Relaxed structures: Ag4BN2Cl

In Ag4BN2Cl, every Ag atom was replaced by Na or Cu. Each began in the structure of Ag4BN2Cl, and the atoms and the lattice relaxed within its symmetry.

Na4BN2Cl (P4/mmm), held on the lattice of Ag4BN2Cl, relaxed in PBEsol (VASP):
{"group": "P4/mmm", "cell": {"a": 4.401, "c": 6.399}, "sites": [["B", "1d", 0.5, 0.5, 0.5], ["Cl", "1b", 0, 0, 0.5], ["N", "2h", 0.5, 0.5, 0.2889], ["Na", "4i", 0, 0.5, 0.2525]]}
